Tetragonal Mg2PdSn2 from first principles

The starting structure is a guess, made by putting other elements into another crystal's structure, and relaxing or resizing it with learned potentials.

Our DFT code relaxed the cell in r2SCAN, with our DFT code's soft PAW datasets, plane waves to 500 eV, Gaussian smearing of 0.1 eV. A copy was also relaxed with PBEsol (our DFT code), the machine-learned potential PET-OMAD-S and N12 (VASP).

Computing times, on virtual CPUs of a shared AMD EPYC server
Method | k-points | One run
r2SCAN (our DFT code) | 7×7×7 | 72 s on 1 CPU
r2SCAN (VASP) | 7×7×7 | not given
PBEsol (our DFT code) | 7×7×7 | 46 s on 1 CPU
N12 (VASP) | 7×7×7 | not given
r2SCAN+D3(BJ)-ATM (our DFT code) | 7×7×7 | 54 s on 1 CPU
HSE06 (our DFT code) | 7×7×7 | 76 s on 12 CPUs
HISS (our DFT code) | 7×7×7 | 64 s on 12 CPUs
PET-OMAD-S | n/a | under 1 s on 1 CPU
One run is the wall time to compute the 10-atom cell from scratch, at fixed geometry with those k-points, plus any analysis of its bands, orbitals and charges, which differs between methods.

N12 is a nonseparable gradient functional of the Minnesota family, fitted to molecules and solids. The density of states is a broadened average over interpolated bands, and can be 20% or more from the value at the Fermi level itself.

Property | r2SCAN | PBEsol | PET-OMAD-S | N12
Formation energy (eV/atom) | −0.394 | −0.421 | −0.427 | −0.375
Volume per atom (Å³) | 21.45 | 21.22 | 21.32 | 21.02
Bulk modulus (GPa) | n/a | 70 | 63 | n/a
Density of states at E_F (states/eV per atom) | 0.20 | 0.25 | n/a | 0.28
Shear modulus (GPa) | n/a | 29 | 20 | n/a
Debye temperature from elasticity (K) | n/a | 262 | 221 | n/a
Highest phonon at Γ (cm⁻¹) | n/a | 263 | 259 | n/a

It has no band gap in r2SCAN. It has none in HSE06 or HISS either.

At 0 K, PBEsol finds no imaginary vibration at the zone centre, though PET-OMAD-S finds a vibration that is very soft or unstable.

The crystal is tetragonal (I41/amd). Its primitive cell in POSCAR format:
Mg2PdSn2
1.0
0 -4.6768 0
-4.6768 0 0
2.3384 -2.3384 -9.8075
Mg Pd Sn
4 2 4
Direct
0.6776 0.3224 0.6448
0.0724 0.4276 0.8552
0.4276 0.0724 0.1448
0.3224 0.6776 0.3552
0.25 0.25 0.5
0.5 0.5 0
0.8262 0.1738 0.3476
0.9238 0.5762 0.1524
0.5762 0.9238 0.8476
0.1738 0.8262 0.6524